Relaxed surfaces of Nb3V7O20 (P1)

Miller indices refer to the conventional cell with roughly a = 4.6 Å, b = 4.6 Å, c = 14.8 Å, alpha = 90.0°, beta = 90.0°, gamma = 90.7°. A slab's termination, or an adsorbate's site, needn't be the most stable one. Unless it was free, the lattice is the bulk crystal's, which may come from another functional.

A (1-10) slab (12 Nb, 80 O and 28 V atoms, net moment 40 μB), relaxed in r2SCAN with the first 50 atoms held:
120
Lattice="6.4925 0 0 -0.0022 14.7765 0 0 0 27.3399" pbc="T T F"
Nb 6.471 5.835 11.938
V 3.227 7.447 11.872
Nb 6.475 9.038 11.931
O 4.475 0.024 12.034
Nb 6.394 0.091 11.997
V 3.204 1.609 12.011
O 1.897 2.985 12.019
O 4.545 2.981 12.019
V 3.219 4.364 11.985
O 1.954 5.973 12.038
O 4.482 5.969 12.037
O 1.967 8.936 12.041
O 4.475 8.922 12.032
V 3.253 10.538 11.983
O 1.857 11.839 12.019
O 4.515 11.831 12.026
V 3.14 13.325 12.025
O 1.961 14.771 12.033
V 6.453 2.968 12.052
V 0.017 11.943 12.058
O 6.441 10.391 13.347
O 6.475 1.498 13.366
O 6.466 4.48 13.354
O 6.462 7.446 13.381
O 6.46 13.301 13.358
O 3.227 1.501 13.976
O 3.221 4.442 13.959
O 3.218 7.446 14.036
O 3.196 10.435 13.966
O 3.206 13.305 14.003
Nb 3.224 5.835 15.223
V 6.472 7.447 15.156
Nb 3.228 9.038 15.216
O 1.228 0.024 15.319
Nb 3.146 0.091 15.282
V 6.449 1.609 15.296
O 1.298 2.981 15.304
V 3.206 2.968 15.337
O 5.142 2.985 15.304
V 6.465 4.365 15.269
O 1.235 5.969 15.322
O 5.199 5.973 15.323
O 1.228 8.922 15.317
O 5.213 8.936 15.326
V 0.006 10.538 15.268
O 1.268 11.831 15.31
O 5.103 11.839 15.304
V 3.262 11.943 15.343
V 6.385 13.325 15.31
O 5.207 14.771 15.318
O 3.209 1.586 7.451
O 3.217 4.409 7.455
O 3.212 7.455 7.484
O 3.202 10.519 7.454
O 3.214 13.344 7.452
Nb 3.188 0.087 8.506
Nb 3.237 5.87 8.534
O 5.264 8.945 8.527
Nb 3.228 9.072 8.547
O 1.169 11.896 8.529
O 1.182 0.045 8.604
O 5.26 0.065 8.56
O 1.208 2.995 8.565
O 1.206 5.94 8.612
O 5.243 5.947 8.586
O 1.227 8.936 8.633
O 5.162 11.922 8.623
V 3.227 2.97 8.701
O 5.161 2.999 8.654
V 3.231 11.979 8.687
V 6.448 4.387 8.803
V 0.036 7.445 8.802
V 6.444 10.487 8.812
V 6.453 1.581 8.86
V 6.439 13.328 8.897
O 3.206 1.565 10.032
O 3.209 4.436 10.031
O 3.231 10.417 10.031
O 3.19 13.263 10.024
O 3.236 7.44 10.105
O 6.468 10.452 10.65
O 6.491 1.531 10.672
O 6.474 4.431 10.656
O 6.459 7.442 10.723
O 6.459 13.336 10.677
O 3.238 1.51 16.691
O 3.232 4.484 16.66
O 3.207 7.457 16.657
O 3.207 10.423 16.67
O 3.212 13.339 16.69
O 6.48 7.423 17.235
O 6.441 1.513 17.281
O 6.452 4.444 17.307
O 6.442 10.415 17.317
O 6.468 13.341 17.309
V 3.217 7.454 18.39
V 3.199 10.451 18.444
V 3.201 13.32 18.446
V 3.185 1.564 18.487
V 3.191 4.445 18.479
Nb 6.428 0.154 18.62
Nb 6.444 6.031 18.562
O 1.918 2.991 18.677
O 4.44 5.998 18.72
Nb 6.455 9.08 18.744
O 1.961 11.88 18.732
O 2.011 0.037 18.831
O 4.433 0.028 18.785
O 4.396 3.012 18.835
V 6.483 3.098 18.825
O 2.024 5.974 18.798
O 2.012 8.927 18.778
O 4.407 8.921 18.772
O 4.421 11.885 18.774
V 6.463 11.998 18.785
O 6.461 1.603 19.836
O 6.464 4.45 19.84
O 6.459 7.46 19.816
O 6.453 13.303 19.85
O 6.457 10.493 19.9

A (1-10) slab (12 Nb, 80 O and 28 V atoms, net moment 40 μB), relaxed in r2SCAN with the first 50 atoms held:
120
Lattice="6.4925 0 0 -0.0022 14.7765 0 0 0 27.904" pbc="T T F"
Nb 3.226 5.834 12.517
V 6.474 7.446 12.45
Nb 3.23 9.037 12.51
O 1.23 0.024 12.613
Nb 3.148 0.091 12.576
V 6.451 1.609 12.59
O 1.3 2.981 12.598
V 3.208 2.967 12.631
O 5.144 2.985 12.598
V 6.466 4.364 12.563
O 1.236 5.969 12.616
O 5.201 5.973 12.617
O 1.23 8.922 12.611
O 5.214 8.936 12.62
V 0.008 10.538 12.562
O 1.269 11.831 12.605
O 5.104 11.839 12.598
V 3.264 11.943 12.637
V 6.387 13.325 12.604
O 5.209 14.771 12.612
O 3.229 1.498 13.945
O 3.221 4.48 13.933
O 3.195 10.391 13.926
O 3.214 13.301 13.937
O 3.216 7.446 13.959
O 6.468 4.442 14.538
O 6.443 10.435 14.545
O 6.474 1.501 14.555
O 6.466 7.445 14.615
O 6.454 13.305 14.582
V 3.227 7.447 15.735
V 3.219 4.364 15.848
Nb 6.471 5.835 15.801
Nb 6.475 9.038 15.795
V 3.253 10.538 15.847
O 4.475 0.024 15.897
Nb 6.394 0.091 15.861
V 3.204 1.609 15.875
O 1.897 2.985 15.883
O 4.545 2.981 15.883
V 6.453 2.968 15.916
O 1.954 5.973 15.902
O 4.482 5.969 15.901
O 1.967 8.936 15.904
O 4.475 8.922 15.896
O 1.857 11.839 15.883
O 4.515 11.831 15.889
V 0.017 11.943 15.922
V 3.14 13.325 15.889
O 1.961 14.771 15.896
O 3.198 7.435 7.178
O 6.457 4.425 7.993
O 6.459 10.489 8
O 6.473 1.588 8.077
O 6.457 7.456 8.085
O 6.466 13.298 8.056
V 3.202 7.444 8.741
O 2.036 0.038 9.074
O 4.422 2.995 9.089
V 6.475 2.987 9.143
Nb 6.436 5.87 9.124
O 4.425 8.968 9.147
Nb 6.448 9.062 9.143
O 4.437 11.892 9.126
V 6.472 11.967 9.112
O 4.467 0.017 9.167
O 1.933 3.022 9.198
O 1.983 5.93 9.168
O 4.428 5.93 9.16
O 1.989 8.967 9.153
O 1.967 11.882 9.154
Nb 6.447 0.089 9.294
V 3.209 1.58 9.408
V 3.182 4.436 9.429
V 3.201 10.448 9.44
V 3.214 13.309 9.469
O 6.469 1.52 10.616
O 6.436 4.415 10.559
O 6.449 10.437 10.581
O 0.002 13.35 10.604
O 6.454 7.44 10.684
O 3.246 1.516 11.237
O 3.224 4.394 11.237
O 3.204 10.493 11.232
O 3.211 13.33 11.245
O 3.222 7.444 11.408
O 6.483 1.503 17.284
O 6.478 4.501 17.273
O 6.456 7.44 17.256
O 6.467 10.377 17.271
O 6.462 13.341 17.288
O 3.19 4.334 17.889
O 3.188 10.545 17.887
O 3.186 1.551 17.985
O 3.196 13.325 17.994
O 3.295 7.44 18.141
V 6.479 7.44 18.98
V 6.415 1.557 19.089
V 6.438 4.434 19.107
Nb 3.211 5.706 19.061
Nb 3.214 9.185 19.068
V 6.442 10.443 19.107
V 6.411 13.311 19.05
Nb 3.153 0.061 19.15
O 5.164 2.987 19.323
O 1.199 0.024 19.398
O 5.233 0.037 19.425
O 1.26 6.032 19.367
O 5.234 5.996 19.43
O 1.263 8.84 19.358
O 5.237 8.882 19.436
O 5.172 11.909 19.353
V 3.212 2.894 19.548
O 1.154 3.004 19.484
O 1.156 11.872 19.466
V 3.2 12.005 19.554
O 3.229 4.496 20.486
O 3.225 10.384 20.489
O 3.213 1.547 20.556
O 3.2 13.326 20.571

A (110) slab (12 Nb, 80 O and 28 V atoms, net moment 40 μB), relaxed in r2SCAN with the first 50 atoms held:
120
Lattice="6.5694 0 0 -0.0005 14.7765 0 0 0 27.2056" pbc="T T F"
Nb 6.506 0.09 11.924
V 3.193 13.324 11.919
O 1.242 1.5 12.005
O 5.137 1.497 12.006
V 3.207 1.608 11.982
V 6.451 2.966 11.985
O 1.259 4.441 11.999
V 3.234 4.363 11.997
O 5.149 4.479 11.998
Nb 6.565 5.833 12.003
O 1.182 7.444 11.997
V 3.346 7.445 12.005
O 5.122 7.445 11.994
Nb 0.002 9.036 12.007
O 1.252 10.433 11.975
O 5.156 10.39 11.974
V 3.235 10.537 12.032
V 6.444 11.942 12.042
O 1.215 13.304 11.986
O 5.144 13.3 11.993
O 3.185 0.022 13.252
O 3.199 2.98 13.323
O 3.181 5.968 13.26
O 3.186 8.921 13.254
O 3.193 11.83 13.294
O 6.484 2.983 13.921
O 6.484 11.838 13.883
O 6.465 5.971 13.978
O 6.462 8.935 13.992
O 6.47 14.77 13.987
Nb 3.222 0.09 15.171
V 6.492 1.607 15.228
V 3.167 2.966 15.231
O 4.544 4.441 15.246
V 6.519 4.363 15.243
O 1.865 4.478 15.244
Nb 3.281 5.833 15.249
O 1.838 7.444 15.24
O 4.468 7.444 15.244
O 1.872 10.389 15.22
O 4.538 10.433 15.221
O 1.86 13.299 15.239
O 4.501 13.303 15.232
V 6.478 13.323 15.165
O 1.853 1.497 15.252
O 4.527 1.499 15.251
V 0.063 7.445 15.251
Nb 3.287 9.036 15.254
V 6.52 10.536 15.278
V 3.16 11.941 15.289
O 6.471 0.091 7.545
O 6.47 3.055 7.515
O 6.469 11.923 7.461
O 6.467 6.004 7.567
O 6.467 8.961 7.563
O 1.926 1.517 8.49
O 4.443 1.518 8.48
V 6.469 1.501 8.535
O 1.909 4.502 8.521
O 4.461 4.507 8.523
V 6.467 7.408 8.542
O 1.952 7.451 8.483
O 4.417 7.454 8.498
O 1.919 10.398 8.488
O 4.45 10.389 8.496
V 6.469 13.249 8.504
O 1.916 13.379 8.498
O 4.451 13.377 8.485
V 6.468 4.392 8.588
V 6.466 10.392 8.601
Nb 3.185 0.059 8.847
V 3.186 2.984 8.839
V 3.186 11.905 8.833
Nb 3.181 5.891 8.873
Nb 3.177 9.011 8.877
O 6.464 11.815 9.935
O 6.465 0.038 9.998
O 6.467 2.982 10.001
O 6.481 5.957 10.025
O 6.483 8.884 10.009
O 3.202 2.993 10.614
O 3.202 11.868 10.589
O 3.188 0.073 10.688
O 3.176 5.934 10.699
O 3.17 8.958 10.705
O 6.471 0.043 16.52
O 6.466 5.921 16.544
O 6.465 8.949 16.55
O 6.489 2.97 16.618
O 6.485 11.886 16.614
O 3.184 3.126 17.248
O 3.188 6.035 17.186
O 3.193 8.876 17.206
O 3.181 11.815 17.198
O 3.188 0.062 17.283
Nb 6.471 0.012 18.341
V 6.473 2.933 18.385
Nb 6.468 5.835 18.369
Nb 6.466 8.958 18.377
V 6.471 11.878 18.398
V 3.184 13.321 18.472
O 1.167 1.465 18.733
O 5.206 1.467 18.727
V 3.184 4.311 18.672
O 1.176 4.44 18.715
O 5.195 4.437 18.711
O 1.131 7.387 18.749
V 3.183 7.399 18.678
O 1.174 10.339 18.721
O 5.195 10.342 18.72
V 3.183 10.436 18.702
O 1.188 13.337 18.74
O 5.183 13.337 18.735
V 3.187 1.39 18.791
O 5.238 7.386 18.753
O 3.186 5.847 19.614
O 3.184 8.816 19.666
O 3.186 11.728 19.737
O 3.188 0.115 19.824
O 3.186 2.978 19.753
